Relaxed structures: Fm-3m Pd(111) on P63/mmc AlTi4N3(0001)

9 cells of Pd(111) on 7 of AlTi4N3(0001), with [01-1] along [5-4-10]; the film is strained by −4.7% and −4.7% in the plane and +4.9% along its normal. The learned potential PET-MAD placed the film on the substrate, for up to three pairs of terminations. DFT then relaxed up to 6 Å on each side of the interface, with the rest of the substrate held and the rest of the film rigid, and the same atoms of each slab alone.

The interface (Al7N21Pd54Ti28), relaxed in r2SCAN+rVV10:
110
Lattice="-1.4892 7.7383 0 -5.957 -5.1589 0 0 0 38.4" pbc="T T F"
Al -5.961 -1.724 7.52
Al -2.982 -1.724 7.52
Al -4.472 0.855 7.52
Al -1.493 0.855 7.52
Al -5.961 3.435 7.52
Al -2.982 3.435 7.52
Al -1.493 6.014 7.52
Ti -4.472 -2.581 9.741
Ti -5.961 -0.001 9.741
Ti -2.983 -0.001 9.741
Ti -0.004 -0.001 9.741
Ti -4.472 2.578 9.741
Ti -1.494 2.578 9.741
Ti -2.983 5.157 9.741
N -5.961 -3.44 10.894
N -4.471 -0.861 10.894
N -1.493 -0.861 10.894
N -5.961 1.719 10.894
N -2.982 1.719 10.894
N -4.471 4.298 10.894
N -1.493 4.298 10.894
Ti -5.964 -1.721 12.09
Ti -2.985 -1.721 12.09
Ti -4.474 0.859 12.09
Ti -1.496 0.859 12.09
Ti -5.964 3.438 12.09
Ti -2.985 3.438 12.09
Ti -1.496 6.018 12.09
N -4.469 -2.583 13.335
N -5.963 -0.003 13.333
N -2.984 0.001 13.333
N -0.007 -0.003 13.332
N -4.473 2.58 13.336
N -1.493 2.578 13.333
N -2.986 5.156 13.338
Ti -5.96 -3.446 14.586
Ti -4.47 -0.868 14.595
Ti -1.5 -0.86 14.591
Ti -5.965 1.721 14.593
Ti -2.977 1.726 14.593
Ti -4.471 4.295 14.61
Ti -1.498 4.298 14.597
N -5.956 -1.717 15.777
N -2.997 -1.726 15.812
N -4.474 0.854 15.761
N -1.5 0.861 15.8
N -5.95 3.421 15.809
N -2.979 3.452 15.823
N -1.496 6.016 15.782
Ti -4.514 -2.61 16.948
Ti -5.959 0.011 16.927
Ti -2.998 -0.006 16.936
Ti -0.011 0.001 16.934
Ti -4.436 2.535 16.948
Ti -1.473 2.584 16.937
Ti -2.981 5.201 16.959
Pd -5.938 -3.797 19.083
Pd -6.422 -1.277 19.085
Pd -1.898 -0.423 19.11
Pd -4.452 0.48 19.068
Pd -6.912 1.294 19.084
Pd -2.51 2.152 19.122
Pd -3.895 -2.066 19.215
Pd -4.986 3.09 19.222
Pd -2.939 4.714 19.309
Pd -4.942 -0.97 21.513
Pd -0.46 -0.112 21.506
Pd -2.95 0.729 21.502
Pd -5.436 1.603 21.508
Pd -0.979 2.46 21.505
Pd -4.453 -3.54 21.56
Pd -2.444 -1.833 21.584
Pd -3.457 3.307 21.585
Pd -1.451 5.042 21.55
Pd -5.439 -2.401 23.891
Pd -3.448 -0.685 23.893
Pd -5.927 0.176 23.882
Pd -1.461 1.034 23.882
Pd -3.944 1.888 23.893
Pd -6.424 2.755 23.889
Pd -1.957 3.613 23.901
Pd -4.442 4.474 23.916
Pd -2.448 6.197 23.904
Pd -5.927 -3.831 26.245
Pd -3.941 -2.111 26.245
Pd -6.423 -1.251 26.245
Pd -1.956 -0.391 26.245
Pd -4.438 0.468 26.245
Pd -6.92 1.328 26.245
Pd -2.452 2.188 26.245
Pd -4.934 3.048 26.245
Pd -2.948 4.768 26.245
Pd -4.434 -3.545 28.582
Pd -2.449 -1.826 28.582
Pd -4.931 -0.966 28.582
Pd -0.463 -0.106 28.582
Pd -2.945 0.754 28.582
Pd -5.427 1.614 28.582
Pd -0.959 2.473 28.582
Pd -3.441 3.333 28.582
Pd -1.456 5.053 28.582
Pd -5.428 -2.397 30.944
Pd -3.443 -0.677 30.944
Pd -5.925 0.182 30.944
Pd -1.457 1.042 30.944
Pd -3.939 1.902 30.944
Pd -6.421 2.762 30.944
Pd -1.954 3.622 30.944
Pd -4.436 4.481 30.944
Pd -2.45 6.201 30.944

The strained slab of Fm-3m Pd(111) alone (Pd54), relaxed in r2SCAN+rVV10:
54
Lattice="-1.4892 7.7383 0 -5.957 -5.1589 0 0 0 25.6" pbc="T T F"
Pd -5.938 -3.848 6.913
Pd -3.953 -2.129 6.912
Pd -6.435 -1.269 6.914
Pd -1.967 -0.409 6.913
Pd -4.449 0.451 6.914
Pd -6.931 1.31 6.913
Pd -2.463 2.17 6.915
Pd -4.945 3.03 6.913
Pd -2.96 4.75 6.916
Pd -4.447 -3.558 9.266
Pd -2.461 -1.838 9.269
Pd -4.943 -0.978 9.268
Pd -0.476 -0.119 9.268
Pd -2.957 0.741 9.268
Pd -5.44 1.601 9.268
Pd -0.972 2.461 9.269
Pd -3.454 3.32 9.269
Pd -1.468 5.04 9.268
Pd -5.434 -2.405 11.618
Pd -3.448 -0.686 11.618
Pd -5.93 0.174 11.618
Pd -1.463 1.034 11.618
Pd -3.945 1.894 11.618
Pd -6.427 2.753 11.617
Pd -1.959 3.613 11.618
Pd -4.441 4.473 11.618
Pd -2.455 6.193 11.618
Pd -5.928 -3.843 13.966
Pd -3.942 -2.123 13.966
Pd -6.424 -1.263 13.966
Pd -1.956 -0.403 13.966
Pd -4.439 0.456 13.966
Pd -6.921 1.316 13.966
Pd -2.453 2.176 13.966
Pd -4.935 3.036 13.966
Pd -2.949 4.756 13.966
Pd -4.435 -3.557 16.303
Pd -2.449 -1.838 16.303
Pd -4.931 -0.978 16.303
Pd -0.464 -0.118 16.303
Pd -2.946 0.742 16.303
Pd -5.428 1.602 16.303
Pd -0.96 2.461 16.303
Pd -3.442 3.321 16.303
Pd -1.457 5.041 16.303
Pd -5.429 -2.409 18.666
Pd -3.444 -0.689 18.666
Pd -5.926 0.17 18.666
Pd -1.458 1.03 18.666
Pd -3.94 1.89 18.666
Pd -6.422 2.75 18.666
Pd -1.954 3.61 18.666
Pd -4.436 4.469 18.666
Pd -2.451 6.189 18.666

The interface (Al7N21Pd54Ti28), relaxed in r2SCAN+rVV10:
110
Lattice="-1.4892 7.7383 0 -5.957 -5.1589 0 0 0 38.4" pbc="T T F"
Ti -4.466 -2.586 7.57
Ti -5.955 -0.006 7.57
Ti -2.977 -0.006 7.57
Ti -7.444 2.573 7.57
Ti -4.466 2.573 7.57
Ti -1.487 2.573 7.57
Ti -2.977 5.153 7.57
N -5.956 -1.72 8.704
N -2.977 -1.72 8.704
N -4.466 0.859 8.704
N -1.488 0.859 8.704
N -5.956 3.439 8.704
N -2.977 3.439 8.704
N -1.488 6.018 8.704
Ti -5.956 -3.44 9.935
Ti -4.467 -0.861 9.935
Ti -1.489 -0.861 9.935
Ti -5.956 1.719 9.935
Ti -2.978 1.719 9.935
Ti -4.467 4.298 9.935
Ti -1.489 4.298 9.935
N -4.463 -2.581 11.173
N -5.953 -0.001 11.173
N -2.974 -0.001 11.173
N -7.442 2.578 11.173
N -4.463 2.578 11.173
N -1.485 2.578 11.173
N -2.974 5.158 11.173
Ti -5.951 -1.719 12.427
Ti -2.973 -1.72 12.428
Ti -4.465 0.859 12.428
Ti -1.484 0.858 12.427
Ti -5.95 3.437 12.428
Ti -2.974 3.439 12.427
Ti -1.483 6.021 12.428
N -5.951 -3.438 13.627
N -4.468 -0.865 13.634
N -1.485 -0.856 13.634
N -5.952 1.718 13.643
N -2.972 1.715 13.627
N -4.458 4.295 13.634
N -1.488 4.297 13.627
Ti -5.955 -5.146 14.772
Ti -4.459 -2.589 14.768
Ti -5.965 -0.012 14.772
Ti -2.983 -0.002 14.768
Ti -4.448 2.571 14.772
Ti -1.485 2.577 14.762
Ti -2.97 5.164 14.769
Al -5.904 -1.888 17.003
Al -2.979 -1.719 16.966
Al -4.572 0.781 17.009
Al -1.654 0.9 17.002
Al -5.83 3.383 17.01
Al -2.85 3.565 17.003
Al -1.501 6.15 17.012
Pd -1.477 2.573 18.924
Pd -5.945 1.712 18.969
Pd -4.978 -3.401 19.127
Pd -5.421 -0.819 19.107
Pd -0.951 -0.054 19.101
Pd -3.41 0.851 19.12
Pd -4.014 3.429 19.105
Pd -1.998 5.106 19.128
Pd -2.964 -1.728 19.319
Pd -5.955 -2.297 21.472
Pd -6.444 0.281 21.486
Pd -1.962 1.135 21.469
Pd -4.462 1.987 21.482
Pd -6.93 2.85 21.482
Pd -2.475 3.7 21.47
Pd -3.967 -0.574 21.569
Pd -4.96 4.561 21.567
Pd -2.952 6.292 21.57
Pd -0.482 1.421 23.85
Pd -2.964 2.278 23.849
Pd -4.46 -2.019 23.882
Pd -2.467 -0.295 23.883
Pd -4.955 0.563 23.872
Pd -5.447 3.135 23.871
Pd -0.982 3.999 23.85
Pd -3.458 4.855 23.882
Pd -1.472 6.581 23.873
Pd -4.949 -3.447 26.22
Pd -2.963 -1.727 26.22
Pd -5.445 -0.867 26.22
Pd -0.977 -0.007 26.22
Pd -3.459 0.852 26.22
Pd -5.942 1.712 26.22
Pd -1.474 2.572 26.22
Pd -3.956 3.432 26.22
Pd -1.97 5.151 26.22
Pd -5.938 -2.302 28.557
Pd -3.952 -0.582 28.557
Pd -6.434 0.278 28.557
Pd -1.967 1.138 28.557
Pd -4.449 1.997 28.557
Pd -6.931 2.857 28.557
Pd -2.463 3.717 28.557
Pd -4.945 4.577 28.557
Pd -2.96 6.297 28.557
Pd -4.45 -2.013 30.919
Pd -2.465 -0.294 30.919
Pd -4.947 0.566 30.919
Pd -0.479 1.426 30.919
Pd -2.961 2.286 30.919
Pd -5.443 3.146 30.919
Pd -0.975 4.006 30.919
Pd -3.457 4.865 30.919
Pd -1.472 6.585 30.919
